Relaxed point defects in Mg2HgSe3 (Cc)

Each is one defect in a periodic cell, named by the atoms that it adds and removes. Nearby atoms may have rearranged, and its site needn't be the most stable one. Unless it was free, the lattice is the bulk crystal's, which may come from another functional.

Cu in place of one Hg atom (CuHg7Mg16Se24, atomic moments summing to 0.8 μB), relaxed in HSE06:
48
Lattice="6.145 -6.3545 -6.9282 6.145 6.3545 -6.9282 8.5291 -6.3545 6.9423" pbc="T T T"
Mg 11.068 -1.068 -10.419
Se 13.488 -1.141 -9.571
Se 9.847 -3.138 -9.53
Se 9.939 1.061 -9.524
Mg 9.832 -3.159 -6.95
Mg 9.811 1.01 -6.954
Mg 6.151 -5.285 -6.921
Mg 13.507 -5.32 -6.926
Cu 6.186 -1.093 -6.895
Hg 13.487 -1.096 -6.888
Mg 6.174 3.167 -6.918
Se 8.591 -5.241 -6.113
Se 8.547 -1.078 -6.148
Se 12.236 1.119 -6.106
Se 15.923 -5.235 -6.043
Se 12.228 -3.284 -6.025
Se 8.585 3.069 -6.03
Mg 8.573 -1.06 -3.56
Hg 4.947 1.02 -3.558
Mg 4.962 -3.188 -3.542
Mg 12.266 -3.2 -3.459
Mg 8.609 3.143 -3.462
Mg 15.943 -9.549 -3.374
Mg 12.261 -7.401 -3.367
Hg 8.563 -5.269 -3.437
Hg 12.236 1.083 -3.429
Hg 15.902 -5.3 -3.343
Se 10.979 -1.135 -2.653
Se 7.334 -3.076 -2.557
Se 3.699 -1.147 -2.637
Se 7.449 1.031 -2.57
Se 10.991 -9.454 -2.518
Se 11.092 -5.283 -2.529
Se 14.661 -3.085 -2.543
Se 14.676 -7.488 -2.375
Mg 11.052 -5.312 0.039
Mg 7.38 -3.172 0.016
Hg 10.991 -1.091 0.031
Mg 11.076 -9.515 0.054
Hg 3.719 -1.099 0.06
Se 13.537 -5.378 0.701
Se 13.526 -9.483 0.809
Se 9.87 -7.416 0.925
Se 13.538 -1.065 0.892
Se 9.769 -3.272 0.971
Se 6.246 -1.071 0.981
Mg 9.797 -7.403 3.485
Se 8.618 -5.309 4.387

Cu in place of one Hg atom (CuHg7Mg16Se24, charge -1), relaxed in HSE06:
48
Lattice="6.145 -6.3545 -6.9282 6.145 6.3545 -6.9282 8.5291 -6.3545 6.9423" pbc="T T T"
Mg 11.055 -1.036 -10.411
Se 13.487 -1.131 -9.574
Se 9.825 -3.096 -9.511
Se 9.916 1.079 -9.519
Mg 13.509 -5.311 -6.942
Mg 9.803 -3.11 -6.927
Cu 6.18 -1.119 -6.91
Hg 13.479 -1.09 -6.886
Mg 9.782 0.985 -6.949
Mg 6.145 3.132 -6.919
Se 8.582 -5.226 -6.113
Se 15.929 -5.201 -6.08
Se 8.534 -1.066 -6.101
Se 12.225 1.128 -6.109
Se 12.22 -3.279 -6.024
Se 8.57 3.071 -6.028
Mg 8.567 -1.036 -3.56
Hg 4.903 1.099 -3.604
Mg 4.941 -3.179 -3.539
Mg 12.279 -3.196 -3.453
Mg 8.609 3.145 -3.46
Mg 15.925 -9.505 -3.416
Mg 12.322 -7.398 -3.42
Hg 15.854 -5.38 -3.377
Hg 8.576 -5.254 -3.436
Hg 12.244 1.086 -3.419
Se 10.985 -1.133 -2.651
Se 7.331 -3.069 -2.556
Se 14.674 -3.091 -2.553
Se 3.692 -1.115 -2.646
Se 7.426 1.054 -2.572
Se 11 -9.429 -2.542
Se 11.105 -5.294 -2.547
Se 14.673 -7.513 -2.444
Mg 14.657 -11.599 0.029
Mg 11.118 -9.496 0.041
Mg 11.095 -5.323 0.031
Mg 7.377 -3.163 0.008
Hg 3.671 -1.097 0.027
Hg 10.995 -1.075 0.043
Se 13.543 -5.399 0.727
Se 13.522 -9.479 0.858
Se 9.864 -7.412 0.917
Se 9.78 -3.286 0.93
Se 6.219 -1.06 0.931
Se 13.544 -1.063 0.893
Mg 9.794 -7.404 3.484
Se 8.629 -5.295 4.38

Cu in place of one Hg atom (CuHg7Mg16Se24, charge +1, atomic moments summing to 1.5 μB), loosely relaxed in HSE06:
48
Lattice="6.145 -6.3545 -6.9282 6.145 6.3545 -6.9282 8.5291 -6.3545 6.9423" pbc="T T T"
Mg 11.063 -1.051 -10.418
Se 13.495 -1.128 -9.579
Se 9.828 -3.119 -9.542
Se 9.921 1.074 -9.544
Mg 9.786 -3.151 -6.963
Mg 9.756 1.028 -6.974
Mg 6.161 -5.321 -6.94
Mg 13.49 -5.284 -6.917
Cu 6.123 -1.071 -6.892
Hg 13.497 -1.092 -6.9
Mg 6.186 3.217 -6.94
Se 8.597 -5.25 -6.112
Se 15.937 -5.207 -6.065
Se 8.46 -1.066 -6.089
Se 12.202 1.093 -6.12
Se 12.192 -3.249 -6.039
Se 8.581 3.096 -6.037
Mg 4.976 -3.178 -3.528
Mg 12.258 -3.184 -3.473
Mg 8.541 -1.055 -3.496
Hg 4.944 1.041 -3.483
Mg 8.623 3.165 -3.472
Mg 15.92 -9.537 -3.394
Mg 12.245 -7.396 -3.418
Hg 8.588 -5.276 -3.429
Hg 15.88 -5.301 -3.374
Hg 12.241 1.081 -3.44
Se 3.692 -1.135 -2.654
Se 10.973 -1.12 -2.664
Se 7.338 -3.1 -2.552
Se 14.65 -3.088 -2.559
Se 7.45 1.068 -2.565
Se 11.008 -9.45 -2.542
Se 11.114 -5.279 -2.536
Se 14.644 -7.471 -2.407
Mg 11.109 -9.493 0.018
Mg 11.066 -5.319 0.03
Mg 7.37 -3.196 0.014
Hg 10.962 -1.091 0.022
Hg 3.729 -1.089 0.053
Se 13.61 -5.361 0.724
Se 13.599 -9.487 0.804
Se 9.886 -7.419 0.917
Se 6.254 -1.066 0.94
Se 13.509 -1.059 0.889
Se 9.774 -3.285 0.954
Mg 9.777 -7.407 3.48
Se 8.617 -5.304 4.37
